Relaxed structures from a DFT study of gaseous SbBr; name: antimony monobromide

They can include metastable forms and fragments. An ion may have rearranged or come apart. Learned potentials proposed many of the starting structures.

The neutral form of SbBr (1 Br and 1 Sb atoms, triplet), relaxed in ωB97X-D3(BJ):
2
pbc="F F F"
Sb -0.888 0.248 0.819
Br 0.888 -0.248 -0.819

The cation of SbBr (1 Br and 1 Sb atoms, charge +1, doublet), relaxed in ωB97X-D3(BJ):
2
pbc="F F F"
Sb -0.865 0.246 0.761
Br 0.865 -0.246 -0.761

The anion of SbBr (1 Br and 1 Sb atoms, charge -1, doublet), relaxed in ωB97X-D3(BJ):
2
pbc="F F F"
Sb -0.95 0.284 0.842
Br 0.95 -0.284 -0.842
